MgZn3P2S (P4/mmm)

MgZn3P2S was derived from Mg4As2S (P4/mmm; itself a randomly generated crystal) by replacing As by P, then replacing 75% of the Mg by Zn in an ordered pattern.

PBE: plane-wave DFT, gave the structure
SevenNet-0: machine-learned potential, relaxed for itself
r2SCAN: meta-GGA DFT, relaxed for itself

Computing times, on virtual CPUs of a shared Intel Xeon (Granite Rapids) server
Method | k-points | One run
PBE | 7×7×7 | 34 s on 1 CPU
r2SCAN | 7×7×7 | 24 s on 1 CPU
SevenNet-0 | n/a | under 1 s on 1 CPU
One run is the wall time to compute the 7-atom cell from scratch, at fixed geometry with those k-points, plus any analysis of its bands, orbitals and charges, which differs between methods.

A machine-learned potential finds that this structure, once disturbed, distorts and gains at least 44 meV per atom. The density of states is a broadened average over interpolated bands, and can be 20% or more from the value at the Fermi level itself. The formation energy's elemental references include orthorhombic P and the S8 molecule.

The crystal is tetragonal (P4/mmm). Its primitive cell in extended XYZ format, in Å:
7
Lattice="5.1923 0 0 0 5.1923 0 0 0 4.9566" pbc="T T T"
Zn 0 0 2.478
Zn 2.596 0 0
Zn 0 2.596 0
Mg 2.596 2.596 2.478
S 2.596 2.596 0
P 2.596 0 2.478
P 0 2.596 2.478

At 0 K, PBE finds it unstable, with imaginary vibration at the zone centre (down to 49i cm⁻¹).

Property | PBE | SevenNet-0 | r2SCAN
Formation energy (eV/atom) | −0.132 | −0.207 | −0.186
Volume per atom (Å³) | 19.09 | 19.24 | 18.65
Bulk modulus (GPa) | n/a | 50 | n/a
Density of states within 0.4 eV of E_F (states/eV per atom) | 0.36 | n/a | 0.32

It has no band gap in PBE, and the states at the Fermi level are mainly P p.